Relaxed surfaces of BaSi4O9 (P-6c2)

Miller indices refer to the conventional cell with roughly a = 6.6 Å, c = 9.5 Å. A slab's termination, or an adsorbate's site, needn't be the most stable one. Unless it was free, the lattice is the bulk crystal's, which may come from another functional.

A (11-22) slab with F added as an adsorbate (6 Ba, 1 F, 54 O and 24 Si atoms, net moment 1 μB), relaxed in r2SCAN with the first 58 atoms held:
85
Lattice="11.2767 0 0 0 11.4154 0 0 0 25.6455" pbc="T T F"
O 11.048 2.707 7.086
O 8.097 2.032 7.477
O 2.12 4.111 7.599
Ba 9.974 0.459 7.764
O 8.89 9.532 7.824
Si 0.488 3.725 8.005
O 4.042 7.611 8.059
O 3.527 1.727 8.249
O 10.802 4.953 8.632
O 8.258 4.54 8.683
Si 7.995 2.906 8.755
Si 2.749 3.166 8.802
Ba 5.577 5.765 8.812
O 8.066 7 8.766
O 10.28 7.377 8.943
O 3.68 10.077 8.93
Si 9.349 5.797 9.013
Si 3.12 8.413 9.025
O 1.483 8.451 8.976
Si 8.752 8.536 9
Si 3.704 0.306 9.109
O 6.458 2.79 9.418
O 1.183 2.944 9.377
O 3.782 4.001 9.796
O 9.008 2.27 9.939
Si 0.185 8.001 9.905
O 5.017 0.533 10.089
O 2.478 0.556 10.057
O 8.116 9.279 10.415
O 10.655 9.302 10.382
O 3.37 7.565 10.533
Si 5.823 1.833 10.567
O 9.42 5.834 10.675
O 9.42 11.357 10.941
O 0.821 7.138 11.148
Si 8.714 1.341 11.276
O 7.086 1.224 11.445
Si 2.377 1.159 11.539
O 5.017 5.243 11.527
O 5.017 2.735 11.619
O 2.478 2.758 11.586
Ba 0 3.989 11.573
Si 3.759 3.989 11.573
O 2.478 5.22 11.559
Si 2.377 6.819 11.607
Ba 5.638 9.697 11.573
Si 9.397 9.697 11.573
O 7.086 6.754 11.701
Si 8.714 6.637 11.87
O 0.821 0.84 11.998
O 9.42 8.036 12.204
O 9.42 2.144 12.47
O 3.37 0.413 12.613
Si 5.823 6.145 12.578
O 8.116 10.114 12.731
O 10.655 10.092 12.763
O 2.478 7.423 13.089
O 5.017 7.445 13.056
O 9.036 5.594 13.11
Si 0.274 11.323 13.23
O 3.649 3.975 13.403
O 3.708 9.45 13.607
O 1.015 5.031 13.769
O 6.521 5.278 13.802
Si 3.169 10.929 14.026
Si 9.32 2.093 14.123
Si 3.737 7.735 14.118
Si 8.814 10.821 14.125
O 10.305 0.557 14.152
O 1.511 10.885 14.176
Ba 5.438 2.139 14.342
Si 2.623 4.826 14.346
Si 8.068 4.983 14.312
O 8.085 0.909 14.419
O 8.213 3.365 14.427
O 10.709 2.97 14.578
O 3.403 6.146 14.823
Ba 10.334 7.699 14.893
O 4.008 0.3 15.091
Si 0.352 4.217 15.105
O 9.033 9.774 15.254
O 1.922 3.909 15.585
O 8.467 5.815 15.629
F 4.192 8.218 15.578
O 10.797 5.264 15.993

A (11-22) slab (6 Ba, 54 O and 24 Si atoms), relaxed in HSE06+D4 with the first 58 atoms held:
84
Lattice="11.2767 0 0 0 11.4154 0 0 0 25.6455" pbc="T T F"
O 11.048 2.707 7.086
O 8.097 2.032 7.477
O 2.12 4.111 7.599
Ba 9.974 0.459 7.764
O 8.89 9.532 7.824
Si 0.488 3.725 8.005
O 4.042 7.611 8.059
O 3.527 1.727 8.249
O 10.802 4.953 8.632
O 8.258 4.54 8.683
Si 7.995 2.906 8.755
Si 2.749 3.166 8.802
Ba 5.577 5.765 8.812
O 8.066 7 8.766
O 10.28 7.377 8.943
O 3.68 10.077 8.93
Si 9.349 5.797 9.013
Si 3.12 8.413 9.025
O 1.483 8.451 8.976
Si 8.752 8.536 9
Si 3.704 0.306 9.109
O 6.458 2.79 9.418
O 1.183 2.944 9.377
O 3.782 4.001 9.796
O 9.008 2.27 9.939
Si 0.185 8.001 9.905
O 5.017 0.533 10.089
O 2.478 0.556 10.057
O 8.116 9.279 10.415
O 10.655 9.302 10.382
O 3.37 7.565 10.533
Si 5.823 1.833 10.567
O 9.42 5.834 10.675
O 9.42 11.357 10.941
O 0.821 7.138 11.148
Si 8.714 1.341 11.276
O 7.086 1.224 11.445
Si 2.377 1.159 11.539
O 5.017 5.243 11.527
O 5.017 2.735 11.619
O 2.478 2.758 11.586
Ba 0 3.989 11.573
Si 3.759 3.989 11.573
O 2.478 5.22 11.559
Si 2.377 6.819 11.607
Ba 5.638 9.697 11.573
Si 9.397 9.697 11.573
O 7.086 6.754 11.701
Si 8.714 6.637 11.87
O 0.821 0.84 11.998
O 9.42 8.036 12.204
O 9.42 2.144 12.47
O 3.37 0.413 12.613
Si 5.823 6.145 12.578
O 8.116 10.114 12.731
O 10.655 10.092 12.763
O 2.478 7.423 13.089
O 5.017 7.445 13.056
O 8.987 5.6 13.119
Si 0.264 11.321 13.226
O 3.708 4.12 13.418
O 6.448 5.16 13.706
O 1.116 5.101 13.797
Si 3.705 7.694 14.032
Si 9.369 2.163 14.126
Si 8.821 10.858 14.123
Si 3.168 10.981 14.107
O 10.334 0.578 14.157
O 3.724 9.336 14.176
O 1.536 10.88 14.155
Ba 5.574 2.275 14.322
Si 7.995 5.044 14.347
O 8.119 0.966 14.387
Si 2.677 4.914 14.394
O 10.798 3.02 14.518
O 8.257 3.418 14.461
O 3.474 6.34 14.959
O 4.079 0.39 15.06
Si 0.429 4.28 15.15
O 8.958 9.856 15.294
Ba 9.971 7.52 15.355
O 2.053 3.951 15.582
O 8.087 5.98 15.579
O 10.949 5.268 16.065

A (11-22) slab with F added as an adsorbate (6 Ba, 1 F, 54 O and 24 Si atoms, net moment 1 μB), relaxed in HSE06+D4 with the first 58 atoms held:
85
Lattice="11.2767 0 0 0 11.4154 0 0 0 25.6455" pbc="T T F"
O 11.048 2.707 7.086
O 8.097 2.032 7.477
O 2.12 4.111 7.599
Ba 9.974 0.459 7.764
O 8.89 9.532 7.824
Si 0.488 3.725 8.005
O 4.042 7.611 8.059
O 3.527 1.727 8.249
O 10.802 4.953 8.632
O 8.258 4.54 8.683
Si 7.995 2.906 8.755
Si 2.749 3.166 8.802
Ba 5.577 5.765 8.812
O 8.066 7 8.766
O 10.28 7.377 8.943
O 3.68 10.077 8.93
Si 9.349 5.797 9.013
Si 3.12 8.413 9.025
O 1.483 8.451 8.976
Si 8.752 8.536 9
Si 3.704 0.306 9.109
O 6.458 2.79 9.418
O 1.183 2.944 9.377
O 3.782 4.001 9.796
O 9.008 2.27 9.939
Si 0.185 8.001 9.905
O 5.017 0.533 10.089
O 2.478 0.556 10.057
O 8.116 9.279 10.415
O 10.655 9.302 10.382
O 3.37 7.565 10.533
Si 5.823 1.833 10.567
O 9.42 5.834 10.675
O 9.42 11.357 10.941
O 0.821 7.138 11.148
Si 8.714 1.341 11.276
O 7.086 1.224 11.445
Si 2.377 1.159 11.539
O 5.017 5.243 11.527
O 5.017 2.735 11.619
O 2.478 2.758 11.586
Ba 0 3.989 11.573
Si 3.759 3.989 11.573
O 2.478 5.22 11.559
Si 2.377 6.819 11.607
Ba 5.638 9.697 11.573
Si 9.397 9.697 11.573
O 7.086 6.754 11.701
Si 8.714 6.637 11.87
O 0.821 0.84 11.998
O 9.42 8.036 12.204
O 9.42 2.144 12.47
O 3.37 0.413 12.613
Si 5.823 6.145 12.578
O 8.116 10.114 12.731
O 10.655 10.092 12.763
O 2.478 7.423 13.089
O 5.017 7.445 13.056
O 9.04 5.589 13.098
Si 0.277 11.322 13.223
O 3.647 3.963 13.393
O 3.719 9.446 13.591
O 1.017 5.023 13.732
O 6.531 5.285 13.797
Si 3.17 10.919 14.013
O 10.31 0.555 14.138
Si 9.325 2.093 14.117
Si 3.733 7.728 14.11
Si 8.829 10.825 14.112
O 1.515 10.869 14.159
Ba 5.422 2.126 14.321
Si 2.615 4.821 14.323
Si 8.076 4.975 14.293
O 8.098 0.909 14.412
O 8.215 3.364 14.414
O 10.711 2.964 14.564
O 3.412 6.132 14.792
Ba 10.369 7.73 14.847
O 4.011 0.294 15.072
Si 0.33 4.238 15.07
O 9.053 9.773 15.233
O 1.895 3.93 15.564
O 8.479 5.814 15.614
F 4.125 8.218 15.581
O 10.742 5.304 15.893
